Relaxed surfaces of Si3Ge5O16 (Cmmm)

Miller indices refer to the conventional cell with roughly a = 6.1 Å, b = 6.1 Å, c = 11.2 Å. A slab's termination, or an adsorbate's site, needn't be the most stable one. Unless it was free, the lattice is the bulk crystal's, which may come from another functional.

A (110) slab (15 Ge, 48 O and 9 Si atoms), relaxed in r2SCAN with the first 27 atoms held:
72
Lattice="4.3266 0 0 0 11.1753 0 0 0 26.4707" pbc="T T F"
O 3.452 4.2 10.868
O 3.452 6.975 10.868
O 1.289 0 11.277
O 1.345 2.87 11.333
O 1.345 8.306 11.333
O 1.363 5.588 11.351
Ge 2.169 1.404 12.154
Si 2.169 4.222 12.154
Si 2.169 6.953 12.154
Ge 2.169 9.771 12.154
O 3.049 0 13.032
O 2.993 2.87 12.976
O 2.974 5.588 12.958
O 2.993 8.306 12.976
O 0.885 4.2 13.441
O 0.885 6.975 13.441
O 0.831 1.342 13.495
O 0.831 9.833 13.495
Si 0.011 0 14.318
Ge 0.011 2.801 14.318
Ge 0.011 5.588 14.318
Ge 0.011 8.375 14.318
O 3.518 1.342 15.14
O 3.518 9.833 15.14
O 3.464 4.2 15.194
O 3.464 6.975 15.194
O 1.3 0 15.603
O 1.628 0 6.798
O 1.557 2.926 6.915
O 1.557 8.249 6.915
O 1.55 5.588 6.981
Ge 2.097 1.433 7.796
Ge 2.097 9.742 7.796
Si 2.044 4.238 7.871
Si 2.044 6.937 7.871
O 3.181 0 8.616
O 3.116 2.885 8.581
O 3.09 5.588 8.584
O 3.116 8.291 8.581
O 0.885 1.347 9.179
O 0.927 4.204 9.162
O 0.927 6.972 9.162
O 0.885 9.828 9.179
Si 0.012 0 9.959
Ge 4.323 2.794 9.988
Ge 4.313 5.588 10.001
Ge 4.323 8.381 9.988
O 3.51 1.336 10.794
O 3.51 9.84 10.794
O 1.358 2.874 15.667
O 1.382 5.588 15.699
O 1.358 8.302 15.667
Ge 2.167 1.409 16.478
Si 2.189 4.221 16.497
Si 2.189 6.954 16.497
Ge 2.167 9.766 16.478
O 3.105 0 17.309
O 3.06 2.862 17.276
O 3.05 5.588 17.272
O 3.06 8.314 17.276
O 1.034 4.188 17.832
O 1.034 6.987 17.832
O 0.963 1.33 17.891
O 0.963 9.845 17.891
Si 4.219 0 18.598
Ge 4.315 5.588 18.626
Ge 4.26 2.765 18.664
Ge 4.26 8.41 18.664
O 3.716 1.298 19.552
O 3.805 4.186 19.647
O 3.805 6.99 19.647
O 3.716 9.878 19.552

A (111) slab (15 Ge, 48 O and 9 Si atoms), relaxed in r2SCAN with the first 27 atoms held:
72
Lattice="4.3266 0 0 -0.0112 11.9836 0 0 0 26.0544" pbc="T T F"
O 1.352 6.282 10.985
O 3.441 7.75 11.035
Si 2.158 4.718 11.241
O 0.82 1.549 11.452
O 2.981 3.16 11.519
Si 0 0 11.734
O 1.334 8.823 11.949
O 3.495 10.435 12.016
Si 2.158 7.265 12.227
O 0.874 4.233 12.433
O 2.963 5.702 12.483
Ge 0 2.612 12.745
O 1.278 11.519 12.933
O 3.506 0.955 12.985
Ge 2.158 9.893 13.244
O 0.874 6.821 13.435
O 2.981 8.23 13.481
Ge 0 5.211 13.751
O 1.345 2.192 14.021
O 3.452 3.6 14.068
Ge 2.169 0.528 14.258
O 0.82 9.467 14.517
O 3.038 10.886 14.57
Ge 0 7.81 14.757
O 1.363 4.72 15.019
O 3.452 6.188 15.07
Si 2.169 3.156 15.276
O 1.652 7.825 6.932
O 3.053 5.097 7.21
O 0.515 2.98 7.26
Si 2.213 6.411 7.574
O 3.434 0.329 7.696
O 1.499 10.346 7.779
Si 4.287 1.635 8.036
Si 2.035 8.862 8.276
Ge 4.182 4.233 8.443
O 0.902 5.813 8.409
O 3.117 7.391 8.564
O 1.256 1.098 8.903
Ge 2.304 11.484 8.946
O 3.358 2.634 9
O 3.111 9.814 9.344
O 0.929 8.361 9.457
Ge 0.005 6.752 9.812
O 3.406 5.175 9.949
O 1.288 3.769 9.978
Ge 2.111 2.114 10.263
O 3.067 0.485 10.443
O 0.847 11.042 10.472
Ge 0.017 9.428 10.707
O 0.848 11.957 15.54
O 3.033 1.613 15.55
Si 4.271 10.408 15.738
O 1.31 7.244 16.041
O 3.423 8.864 16.044
Si 2.191 5.72 16.206
O 1.006 2.678 16.539
O 3.044 4.183 16.466
Ge 0.099 1.056 16.923
O 1.107 9.866 16.953
O 3.45 11.407 16.961
O 1.056 5.165 17.429
Ge 2.08 8.321 17.441
O 3.038 6.683 17.49
Ge 4.238 3.649 17.739
Ge 2.09 10.942 18.009
O 3.622 2.078 18.191
O 1.218 0.379 18.304
Ge 0.102 6.212 18.519
O 2.763 9.48 18.71
O 0.952 7.655 18.817
O 3.842 4.701 19.208
